Relaxed structures from a DFT study of the Al adatom on Al/Y-terminated D019 Al3Y(0001)

They can include metastable forms and reference structures, such as a clean host or a free molecule. Learned potentials proposed many of the starting structures, and made any amorphous part.

The clean face (15 Al and 5 Y atoms), relaxed in r2SCAN with the first 8 atoms held:
20
Lattice="6.2992 0 0 3.1496 5.4553 0 0 0 24" pbc="T T F"
Al 1.369 0.79 6.5
Al 4.93 0.79 6.5
Y 6.299 3.637 6.5
Al 3.15 3.875 6.5
Al 6.299 1.58 8.784
Y 3.15 1.818 8.784
Al 4.518 4.665 8.784
Al 8.08 4.665 8.784
Al 1.38 0.797 11.052
Al 4.919 0.797 11.052
Y 6.299 3.637 11.057
Al 3.15 3.862 11.052
Al 6.299 1.576 13.325
Y 3.15 1.818 13.312
Al 4.514 4.667 13.325
Al 8.084 4.667 13.325
Y 6.299 3.637 15.504
Al 1.411 0.815 15.633
Al 4.888 0.815 15.633
Al 3.15 3.826 15.633

A slab (45 Al and 15 Y atoms), relaxed in r2SCAN with the first 24 atoms held:
60
Lattice="0 -10.9106 0 9.4488 5.4553 0 0 0 24" pbc="T T F"
Y 0 -7.274 6.5
Al 3.15 -7.036 6.5
Al 1.781 -4.665 6.5
Al 4.518 -4.665 6.5
Al 8.08 -4.665 6.5
Y 3.15 -1.818 6.5
Al 0 -1.58 6.5
Al 6.299 -1.581 6.5
Al 1.369 0.79 6.5
Al 4.93 0.79 6.5
Al 7.668 0.79 6.5
Y 6.299 3.637 6.5
Al 0 -9.33 8.784
Al 1.781 -6.245 8.784
Al 4.518 -6.246 8.784
Al 3.15 -3.875 8.784
Y 0 -3.637 8.784
Y 6.299 -3.637 8.784
Al 1.369 -0.79 8.784
Al 4.931 -0.79 8.784
Al 7.668 -0.79 8.784
Al 6.299 1.581 8.784
Y 3.15 1.818 8.784
Al 8.08 4.665 8.784
Y 0 -7.274 11.059
Al 3.15 -7.051 11.053
Al 1.768 -4.657 11.053
Al 4.532 -4.657 11.053
Al 8.067 -4.657 11.053
Y 3.15 -1.818 11.059
Al 0 -1.596 11.053
Al 6.299 -1.596 11.053
Al 1.382 0.798 11.053
Al 4.917 0.798 11.053
Al 7.681 0.798 11.053
Y 6.299 3.637 11.059
Al 0 -9.337 13.327
Al 1.787 -6.242 13.327
Al 4.513 -6.242 13.327
Al 3.15 -3.881 13.327
Y 0 -3.637 13.314
Y 6.299 -3.637 13.314
Al 1.363 -0.787 13.327
Al 4.936 -0.787 13.327
Al 7.662 -0.787 13.327
Al 6.299 1.574 13.327
Y 3.15 1.818 13.314
Al 8.086 4.668 13.327
Y 0 -7.274 15.504
Y 3.15 -1.818 15.504
Y 6.299 3.637 15.504
Al 3.15 -7.086 15.636
Al 1.737 -4.64 15.636
Al 4.562 -4.64 15.636
Al 8.037 -4.64 15.636
Al 0 -1.631 15.636
Al 6.299 -1.631 15.636
Al 1.412 0.815 15.636
Al 4.887 0.815 15.636
Al 7.711 0.815 15.636

A slab (46 Al and 15 Y atoms), relaxed in r2SCAN with the first 24 atoms held:
61
Lattice="0 -10.9106 0 9.4488 5.4553 0 0 0 24" pbc="T T F"
Y 0 -7.274 6.5
Al 3.15 -7.036 6.5
Al 1.781 -4.665 6.5
Al 4.518 -4.665 6.5
Al 8.08 -4.665 6.5
Y 3.15 -1.818 6.5
Al 0 -1.58 6.5
Al 6.299 -1.581 6.5
Al 1.369 0.79 6.5
Al 4.93 0.79 6.5
Al 7.668 0.79 6.5
Y 6.299 3.637 6.5
Al 0 -9.33 8.784
Al 1.781 -6.245 8.784
Al 4.518 -6.246 8.784
Al 3.15 -3.875 8.784
Y 0 -3.637 8.784
Y 6.299 -3.637 8.784
Al 1.369 -0.79 8.784
Al 4.931 -0.79 8.784
Al 7.668 -0.79 8.784
Al 6.299 1.581 8.784
Y 3.15 1.818 8.784
Al 8.08 4.665 8.784
Al 1.343 -10.131 11.038
Al 3.153 -7.008 11.038
Al 1.807 -4.676 11.038
Al 4.953 0.773 11.038
Al 7.646 0.773 11.038
Al 9.445 3.903 11.038
Y 0 -7.274 11.077
Al 4.539 -4.653 11.09
Al 8.059 -4.653 11.09
Y 3.15 -1.819 11.078
Al 6.299 -1.605 11.09
Y 6.299 3.637 11.078
Y 0 -3.637 13.162
Y 3.15 1.819 13.162
Al 0.042 -9.355 13.369
Al 1.756 -6.26 13.388
Al 4.476 -6.27 13.37
Al 3.108 -3.9 13.37
Y 6.3 -3.637 13.4
Al 1.395 -0.805 13.388
Al 4.931 -0.742 13.37
Al 7.668 -0.742 13.37
Al 6.3 1.609 13.388
Al 8.123 4.641 13.369
Y 6.301 -7.161 15.617
Y 3.249 -1.876 15.617
Y 9.351 -1.875 15.616
Al 3.09 -7.33 15.68
Al 4.208 -4.845 15.734
Al 8.391 -4.845 15.734
Al 1.496 -4.571 15.679
Al 0.062 -1.874 15.679
Al 6.3 -1.222 15.734
Al 1.654 0.883 15.679
Al 4.707 0.989 15.679
Al 7.893 0.989 15.679
Al 6.3 -3.638 16.669

A slab (46 Al and 15 Y atoms), relaxed in r2SCAN with the first 24 atoms held:
61
Lattice="0 -10.9106 0 9.4488 5.4553 0 0 0 24" pbc="T T F"
Y 0 -7.274 6.5
Al 3.15 -7.036 6.5
Al 1.781 -4.665 6.5
Al 4.518 -4.665 6.5
Al 8.08 -4.665 6.5
Y 3.15 -1.818 6.5
Al 0 -1.58 6.5
Al 6.299 -1.581 6.5
Al 1.369 0.79 6.5
Al 4.93 0.79 6.5
Al 7.668 0.79 6.5
Y 6.299 3.637 6.5
Al 0 -9.33 8.784
Al 1.781 -6.245 8.784
Al 4.518 -6.246 8.784
Al 3.15 -3.875 8.784
Y 0 -3.637 8.784
Y 6.299 -3.637 8.784
Al 1.369 -0.79 8.784
Al 4.931 -0.79 8.784
Al 7.668 -0.79 8.784
Al 6.299 1.581 8.784
Y 3.15 1.818 8.784
Al 8.08 4.665 8.784
Y 0.003 -7.272 11.058
Y 6.296 -7.272 11.058
Al 3.15 -7.044 11.051
Al 1.773 -4.66 11.051
Al 4.526 -4.661 11.05
Al 8.07 -4.659 11.053
Y 3.15 -1.822 11.058
Al -0.001 -1.593 11.053
Al 6.3 -1.592 11.053
Al 1.379 0.795 11.053
Al 4.92 0.796 11.053
Al 7.678 0.797 11.053
Y 3.15 -9.086 13.302
Al 1.797 -6.236 13.336
Al 4.502 -6.236 13.336
Al 3.15 -3.894 13.336
Al 9.448 -3.873 13.335
Y 0.005 -3.64 13.304
Y 6.294 -3.64 13.301
Al 1.37 -0.79 13.335
Al 4.929 -0.79 13.335
Al 7.668 -0.792 13.335
Al 6.3 1.582 13.335
Al 8.079 4.664 13.335
Y 0.021 -7.261 15.555
Y 6.277 -7.262 15.555
Al 3.15 -7.17 15.64
Al 1.667 -4.6 15.64
Al 4.636 -4.598 15.641
Al 8.032 -4.632 15.63
Y 3.149 -1.843 15.554
Al 6.303 -1.639 15.63
Al 1.42 0.815 15.63
Al 4.879 0.814 15.63
Al 7.713 0.821 15.63
Al 9.444 3.82 15.63
Al 3.151 -5.456 17.627

A slab (46 Al and 15 Y atoms), relaxed in r2SCAN with the first 24 atoms held:
61
Lattice="0 -10.9106 0 9.4488 5.4553 0 0 0 24" pbc="T T F"
Y 0 -7.274 6.5
Al 3.15 -7.036 6.5
Al 1.781 -4.665 6.5
Al 4.518 -4.665 6.5
Al 8.08 -4.665 6.5
Y 3.15 -1.818 6.5
Al 0 -1.58 6.5
Al 6.299 -1.581 6.5
Al 1.369 0.79 6.5
Al 4.93 0.79 6.5
Al 7.668 0.79 6.5
Y 6.299 3.637 6.5
Al 0 -9.33 8.784
Al 1.781 -6.245 8.784
Al 4.518 -6.246 8.784
Al 3.15 -3.875 8.784
Y 0 -3.637 8.784
Y 6.299 -3.637 8.784
Al 1.369 -0.79 8.784
Al 4.931 -0.79 8.784
Al 7.668 -0.79 8.784
Al 6.299 1.581 8.784
Y 3.15 1.818 8.784
Al 8.08 4.665 8.784
Y 0 -7.277 11.059
Al 3.15 -7.047 11.053
Al 1.77 -4.66 11.053
Al 4.529 -4.659 11.053
Al 8.072 -4.661 11.051
Y 3.147 -1.817 11.059
Al 0 -1.589 11.05
Al 6.299 -1.593 11.053
Al 1.376 0.795 11.051
Al 4.921 0.797 11.053
Al 7.679 0.796 11.053
Y 6.302 3.638 11.057
Al 0 -9.349 13.336
Al 1.78 -6.245 13.335
Al 4.52 -6.247 13.335
Al 3.151 -3.873 13.335
Y 0 -3.63 13.303
Y 6.305 -3.64 13.303
Al 1.352 -0.78 13.335
Al 4.931 -0.791 13.335
Al 7.67 -0.79 13.335
Al 6.298 1.583 13.335
Y 3.145 1.816 13.304
Al 8.096 4.674 13.335
Y 0 -7.298 15.554
Al 3.153 -7.091 15.629
Al 1.73 -4.64 15.631
Al 4.565 -4.632 15.63
Al 7.966 -4.598 15.641
Y 3.128 -1.806 15.554
Al 0.001 -1.712 15.641
Al 6.295 -1.637 15.631
Al 4.884 0.821 15.629
Al 7.72 0.814 15.631
Al 1.484 0.857 15.642
Y 6.322 3.65 15.556
Al -0.001 0 17.63
